Relaxed structures from a DFT study of gaseous Rh(allyl)(CO)3; name: (allyl)tricarbonylrhodium

They can include metastable forms and fragments. An ion may have rearranged or come apart. Learned potentials proposed many of the starting structures.

The neutral form of Rh(allyl)(CO)3 (6 C, 5 H, 3 O and 1 Rh atoms, singlet), relaxed in ωB97X-D3(BJ):
15
pbc="F F F"
Rh -0.037 -0.17 0.601
C 1.245 0.059 -1.152
C -0.095 -0.232 -1.528
C -1.068 0.716 -1.104
H 2.021 -0.69 -1.334
H 1.591 1.096 -1.179
H -0.379 -1.203 -1.943
H -2.128 0.49 -1.251
H -0.817 1.781 -1.129
C 0.454 1.533 1.548
O 0.727 2.482 2.113
C 1.077 -1.548 1.36
O 1.76 -2.36 1.779
C -1.68 -0.796 1.393
O -2.67 -1.157 1.827

The cation of Rh(allyl)(CO)3 (6 C, 5 H, 3 O and 1 Rh atoms, charge +1, doublet), relaxed in ωB97X-D3(BJ):
15
pbc="F F F"
Rh -0.104 -0.402 0.47
C 1.265 0.056 -1.208
C -0.052 -0.099 -1.691
C -1.086 0.711 -1.172
H 2.02 -0.687 -1.477
H 1.651 1.054 -0.975
H -0.319 -1.029 -2.21
H -2.124 0.466 -1.413
H -0.894 1.763 -0.937
C 0.383 1.307 1.47
O 0.652 2.258 2.006
C 1.187 -1.564 1.478
O 1.935 -2.191 2.038
C -1.782 -0.743 1.52
O -2.732 -0.9 2.101

The anion of Rh(allyl)(CO)3 (6 C, 5 H, 3 O and 1 Rh atoms, charge -1, doublet), relaxed in ωB97X-D3(BJ):
15
pbc="F F F"
Rh -0.562 -0.368 0.838
C 1.928 0.367 -1.298
C 0.586 0.11 -1.441
C -0.511 0.922 -0.95
H 2.276 1.262 -0.769
H 2.683 -0.35 -1.632
H 0.306 -0.807 -1.977
H -1.445 0.845 -1.52
H -0.256 1.963 -0.717
C -0.094 1.09 1.974
O 0.137 1.981 2.676
C 0.159 -1.885 1.761
O 0.467 -2.771 2.442
C -2.298 -1.002 0.424
O -3.376 -1.358 0.19
